Relaxed structures: P63/mmc Hf2S(10-10) on P3121 Te(10-10)

4 cells of Hf2S(10-10) on 6 of Te(10-10), with [0001] along [0001]; the film is strained by +1.6% and −0.5% in the plane and −0.5% along its normal. The learned potential PET-MAD placed the film on the substrate, for up to three pairs of terminations. DFT then relaxed up to 6 Å on each side of the interface, with the rest of the substrate held and the rest of the film rigid, and the same atoms of each slab alone.

The interface (64 Hf, 32 S and 108 Te atoms), relaxed in r2SCAN+rVV10:
204
Lattice="0 11.9007 0 -13.3997 0 0 0 0 48" pbc="T T F"
Te -10.651 5.838 6.557
Te -6.184 5.838 6.557
Te -1.718 5.838 6.557
Te -10.651 11.788 6.557
Te -6.184 11.788 6.557
Te -1.718 11.788 6.557
Te -12.331 1.902 7.47
Te -7.864 1.902 7.47
Te -3.398 1.902 7.47
Te -12.331 7.852 7.47
Te -7.864 7.852 7.47
Te -3.398 7.852 7.47
Te -10.583 3.876 8.582
Te -6.116 3.876 8.582
Te -1.65 3.876 8.582
Te -10.583 9.826 8.582
Te -6.116 9.826 8.582
Te -1.65 9.826 8.582
Te -12.827 5.936 10.478
Te -8.36 5.936 10.478
Te -3.894 5.936 10.478
Te -12.827 11.886 10.478
Te -8.36 11.886 10.478
Te -3.894 11.886 10.478
Te -10.118 1.983 11.491
Te -5.651 1.983 11.491
Te -1.185 1.983 11.491
Te -10.118 7.934 11.491
Te -5.651 7.934 11.491
Te -1.185 7.934 11.491
Te -12.807 3.967 12.517
Te -8.341 3.967 12.517
Te -3.874 3.967 12.517
Te -12.807 9.917 12.517
Te -8.341 9.917 12.517
Te -3.874 9.917 12.517
Te -10.574 0 14.333
Te -6.107 0 14.333
Te -1.641 0 14.333
Te -10.574 5.95 14.333
Te -6.107 5.95 14.333
Te -1.641 5.95 14.333
Te -12.351 1.983 15.359
Te -7.885 1.983 15.359
Te -3.418 1.983 15.359
Te -12.351 7.934 15.359
Te -7.885 7.934 15.359
Te -3.418 7.934 15.359
Te -10.574 3.967 16.385
Te -6.107 3.967 16.385
Te -1.641 3.967 16.385
Te -10.574 9.917 16.385
Te -6.107 9.917 16.385
Te -1.641 9.917 16.385
Te -12.807 0 18.201
Te -8.341 0 18.201
Te -3.874 0 18.201
Te -12.807 5.95 18.201
Te -8.341 5.95 18.201
Te -3.874 5.95 18.201
Te -10.118 1.983 19.227
Te -5.651 1.983 19.227
Te -1.185 1.983 19.227
Te -10.118 7.934 19.227
Te -5.651 7.934 19.227
Te -1.185 7.934 19.227
Te -12.807 3.967 20.253
Te -8.341 3.967 20.253
Te -3.874 3.967 20.253
Te -12.807 9.917 20.253
Te -8.341 9.917 20.253
Te -3.874 9.917 20.253
Te -10.574 0 22.069
Te -6.107 0 22.069
Te -1.641 0 22.069
Te -10.574 5.95 22.069
Te -6.107 5.95 22.069
Te -1.641 5.95 22.069
Te -12.351 1.983 23.096
Te -7.885 1.983 23.096
Te -3.418 1.983 23.096
Te -12.351 7.934 23.096
Te -7.885 7.934 23.096
Te -3.418 7.934 23.096
Te -10.52 3.903 24.098
Te -1.694 3.98 24.129
Te -10.524 9.889 24.092
Te -6.095 9.924 24.113
Te -1.582 9.885 24.061
Te -6.205 4.197 24.327
Te -12.876 11.552 25.91
Te -8.403 11.648 25.88
Te -3.894 11.456 25.986
Te -12.602 5.607 26.237
Te -4.805 5.943 26.279
Te -9.945 6.669 26.365
Te -1.626 1.274 26.634
Te -10.606 1.183 26.836
Te -5.992 1.032 27.04
Te -6.57 7.777 27.262
Te -0.282 7.891 27.453
Te -10.769 8.808 28.065
Te -8.439 2.651 29.076
Te -8.151 9.937 29.282
Te -4.12 9.764 29.397
Te -3.721 1.921 29.535
Te -13.091 2.096 29.479
Te -0.21 10.457 29.61
S -11.774 5.917 29.812
S -5.069 5.9 29.81
S -1.809 5.904 29.77
S -8.466 6.059 29.792
Hf -6.694 7.739 30.447
Hf -0.05 7.699 30.479
Hf -10.096 7.792 30.699
Hf -10.127 4.301 30.785
Hf -6.822 4.332 30.776
Hf -3.406 7.55 30.846
Hf -3.469 4.324 30.9
Hf -0.108 4.415 30.854
Hf -1.769 1.822 31.759
Hf -8.525 1.859 31.776
Hf -11.809 10.169 31.828
Hf -1.915 10.162 31.825
Hf -5.284 10.204 31.908
Hf -11.727 1.933 31.979
Hf -5.271 1.918 31.965
Hf -8.552 10.161 31.966
S -10.179 0.07 32.726
S -6.878 0.105 32.742
S -3.513 0.084 32.674
S -0.118 0.083 32.703
S -10.138 6.055 32.736
S -6.811 6.056 32.697
S -3.456 6.016 32.847
S -0.104 6.102 32.755
Hf -1.755 4.245 33.74
Hf -8.482 4.265 33.705
Hf -11.818 7.83 33.705
Hf -8.45 7.8 33.721
Hf -5.156 7.803 33.701
Hf -1.762 7.831 33.725
Hf -11.823 4.316 33.756
Hf -5.17 4.292 33.775
Hf -10.178 1.86 34.726
Hf -6.825 1.866 34.738
Hf -3.47 1.863 34.653
Hf -0.102 1.858 34.67
Hf -10.165 10.236 34.738
Hf -6.815 10.241 34.731
Hf -3.484 10.235 34.676
Hf -0.118 10.229 34.661
S -11.841 0.102 35.65
S -8.491 0.102 35.65
S -5.141 0.102 35.65
S -1.791 0.102 35.65
S -11.841 6.053 35.65
S -8.491 6.053 35.65
S -5.141 6.053 35.65
S -1.791 6.053 35.65
Hf -10.166 4.288 36.638
Hf -6.816 4.288 36.638
Hf -3.466 4.288 36.638
Hf -0.116 4.288 36.638
Hf -10.167 7.822 36.636
Hf -6.817 7.822 36.636
Hf -3.467 7.822 36.636
Hf -0.117 7.822 36.636
Hf -11.842 1.882 37.55
Hf -8.492 1.882 37.55
Hf -5.143 1.882 37.55
Hf -1.793 1.882 37.55
Hf -11.844 10.227 37.554
Hf -8.494 10.227 37.554
Hf -5.144 10.227 37.554
Hf -1.795 10.227 37.554
S -10.168 0.105 38.498
S -6.818 0.105 38.498
S -3.468 0.105 38.498
S -0.119 0.105 38.498
S -10.166 6.052 38.712
S -6.816 6.052 38.712
S -3.466 6.052 38.712
S -0.116 6.052 38.712
Hf -11.843 4.135 39.445
Hf -8.494 4.135 39.445
Hf -5.144 4.135 39.445
Hf -1.794 4.135 39.445
Hf -11.84 7.966 39.444
Hf -8.49 7.966 39.444
Hf -5.14 7.966 39.444
Hf -1.79 7.966 39.444
Hf -10.171 1.813 40.421
Hf -6.821 1.813 40.421
Hf -3.471 1.813 40.421
Hf -0.121 1.813 40.421
Hf -10.165 10.297 40.418
Hf -6.815 10.297 40.418
Hf -3.465 10.297 40.418
Hf -0.115 10.297 40.418
S -11.84 0.103 41.464
S -8.49 0.103 41.464
S -5.14 0.103 41.464
S -1.79 0.103 41.464

The strained slab of P63/mmc Hf2S(10-10) alone (64 Hf and 32 S atoms), relaxed in r2SCAN+rVV10:
96
Lattice="0 11.9007 0 -13.3997 0 0 0 0 25.6" pbc="T T F"
S -11.847 6.046 6.907
S -8.497 6.046 6.907
S -5.147 6.046 6.907
S -1.797 6.046 6.907
Hf -10.172 4.359 8.018
Hf -6.822 4.359 8.018
Hf -3.472 4.359 8.018
Hf -0.122 4.359 8.018
Hf -10.172 7.733 8.018
Hf -6.822 7.733 8.018
Hf -3.472 7.733 8.018
Hf -0.122 7.733 8.018
Hf -11.847 2.004 8.984
Hf -8.497 2.004 8.984
Hf -5.147 2.004 8.984
Hf -1.797 2.004 8.984
Hf -11.847 10.088 8.984
Hf -8.497 10.088 8.984
Hf -5.147 10.088 8.984
Hf -1.797 10.088 8.984
S -10.172 0.096 9.748
S -6.822 0.096 9.748
S -3.472 0.096 9.748
S -0.122 0.096 9.748
S -10.172 6.046 9.946
S -6.822 6.046 9.946
S -3.472 6.046 9.946
S -0.122 6.046 9.946
Hf -11.847 4.277 10.939
Hf -8.497 4.277 10.939
Hf -5.147 4.277 10.939
Hf -1.797 4.277 10.939
Hf -11.847 7.815 10.938
Hf -8.498 7.815 10.938
Hf -5.147 7.815 10.938
Hf -1.797 7.815 10.938
Hf -10.172 1.834 11.821
Hf -6.822 1.834 11.821
Hf -3.472 1.834 11.821
Hf -0.122 1.834 11.821
Hf -10.172 10.259 11.822
Hf -6.823 10.259 11.822
Hf -3.473 10.259 11.822
Hf -0.123 10.259 11.822
S -11.847 0.095 12.796
S -8.497 0.095 12.796
S -5.147 0.095 12.796
S -1.797 0.095 12.796
S -11.847 6.046 12.796
S -8.497 6.046 12.796
S -5.147 6.046 12.796
S -1.797 6.046 12.796
Hf -10.171 4.281 13.784
Hf -6.821 4.281 13.784
Hf -3.471 4.281 13.784
Hf -0.122 4.281 13.784
Hf -10.172 7.815 13.782
Hf -6.822 7.815 13.782
Hf -3.472 7.815 13.782
Hf -0.123 7.815 13.782
Hf -11.848 1.875 14.696
Hf -8.498 1.875 14.696
Hf -5.148 1.875 14.696
Hf -1.798 1.875 14.696
Hf -11.85 10.22 14.7
Hf -8.5 10.22 14.7
Hf -5.15 10.22 14.7
Hf -1.8 10.22 14.7
S -10.174 0.098 15.644
S -6.824 0.098 15.644
S -3.474 0.098 15.644
S -0.124 0.098 15.644
S -10.171 6.045 15.858
S -6.822 6.045 15.858
S -3.471 6.045 15.858
S -0.122 6.045 15.858
Hf -11.849 4.128 16.591
Hf -8.499 4.128 16.591
Hf -5.149 4.128 16.591
Hf -1.799 4.128 16.591
Hf -11.845 7.959 16.589
Hf -8.495 7.959 16.589
Hf -5.145 7.959 16.589
Hf -1.795 7.959 16.589
Hf -10.177 1.806 17.567
Hf -6.827 1.806 17.567
Hf -3.477 1.806 17.567
Hf -0.127 1.806 17.567
Hf -10.171 10.29 17.564
Hf -6.821 10.29 17.564
Hf -3.471 10.29 17.564
Hf -0.121 10.29 17.564
S -11.846 0.096 18.61
S -8.496 0.096 18.61
S -5.146 0.096 18.61
S -1.796 0.096 18.61
